Relaxed crystal structures

RbAgHfTe3 (P21/m), relaxed in r2SCAN+rVV10:
{"group": "P2_1/m", "cell": {"a": 8.935, "b": 4.213, "c": 10.881, "beta": 111.42}, "sites": [["Rb", "2e", 0.2425, 0.25, 0.2095], ["Ag", "2e", 0.4283, 0.25, 0.9002], ["Hf", "2e", 0.8052, 0.25, 0.3348], ["Te", "2e", 0.4047, 0.25, 0.6381], ["Te", "2e", 0.7666, 0.25, 0.0657], ["Te", "2e", 0.9522, 0.25, 0.6263]]}

Tl4HfTe4 (R-3), relaxed in r2SCAN+rVV10:
{"group": "R-3", "cell": {"a": 14.659, "c": 14.183}, "sites": [["Tl", "18f", 0.051, 0.4403, 0.5778], ["Tl", "18f", 0.0631, 0.2585, 0.4249], ["Hf", "3a", 0, 0, 0], ["Hf", "6c", 0, 0, 0.2554], ["Te", "18f", 0.0348, 0.1731, 0.1235], ["Te", "18f", 0.0435, 0.1883, 0.6503]]}

Tl3SiTe3 (P-1), relaxed in r2SCAN+rVV10:
{"group": "P-1", "cell": {"a": 9.419, "b": 9.668, "c": 10.489, "alpha": 89.21, "beta": 83.99, "gamma": 79.21}, "sites": [["Tl", "2i", 0.0121, 0.3829, 0.358], ["Tl", "2i", 0.1429, 0.2198, 0.9156], ["Tl", "2i", 0.1797, 0.7124, 0.2364], ["Tl", "2i", 0.3064, 0.8516, 0.8408], ["Tl", "2i", 0.4039, 0.038, 0.3554], ["Tl", "2i", 0.4037, 0.4344, 0.6533], ["Si", "2i", 0.0759, 0.9816, 0.5823], ["Si", "2i", 0.4118, 0.4287, 0.0125], ["Te", "2i", 0.0786, 0.0693, 0.2189], ["Te", "2i", 0.1846, 0.2001, 0.5941], ["Te", "2i", 0.1897, 0.5581, 0.9177], ["Te", "2i", 0.2777, 0.7738, 0.5245], ["Te", "2i", 0.37, 0.3798, 0.248], ["Te", "2i", 0.4947, 0.7973, 0.1081]]}

K2GeTe4 (P21/c), relaxed in r2SCAN+rVV10:
{"group": "P2_1/c", "cell": {"a": 12.653, "b": 8.472, "c": 9.876, "beta": 103.97}, "sites": [["K", "4e", 0.0456, 0.0615, 0.2102], ["K", "4e", 0.349, 0.0702, 0.6897], ["Ge", "4e", 0.2562, 0.6355, 0.5348], ["Te", "4e", 0.1145, 0.6557, 0.031], ["Te", "4e", 0.2027, 0.1452, 0.9517], ["Te", "4e", 0.3493, 0.5204, 0.7811], ["Te", "4e", 0.4314, 0.7313, 0.4546]]}

RbAuTe (Pmma), relaxed in r2SCAN+rVV10:
{"group": "Pmma", "cell": {"a": 5.821, "b": 5.03, "c": 7.258}, "sites": [["Rb", "2e", 0.25, 0, 0.2913], ["Au", "2b", 0, 0.5, 0], ["Te", "2f", 0.25, 0.5, 0.6991]]}

K3GeTe3 (C2/c), relaxed in r2SCAN+rVV10:
{"group": "C2/c", "cell": {"a": 15.949, "b": 13.439, "c": 9.633, "beta": 95.6}, "sites": [["K", "4e", 0, 0.0929, 0.25], ["K", "4e", 0, 0.3987, 0.25], ["K", "8f", 0.0895, 0.293, 0.6338], ["K", "8f", 0.2284, 0.0167, 0.7121], ["Ge", "8f", 0.1786, 0.2556, 0.042], ["Te", "8f", 0.0847, 0.1153, 0.9324], ["Te", "8f", 0.1116, 0.426, 0.9682], ["Te", "8f", 0.1895, 0.2389, 0.3124]]}

KNaTe (Pnma), relaxed in r2SCAN+rVV10:
{"group": "Pnma", "cell": {"a": 8.497, "b": 5.112, "c": 9.17}, "sites": [["K", "4c", 0.0104, 0.25, 0.1895], ["Na", "4c", 0.1479, 0.25, 0.5753], ["Te", "4c", 0.2773, 0.25, 0.8959]]}
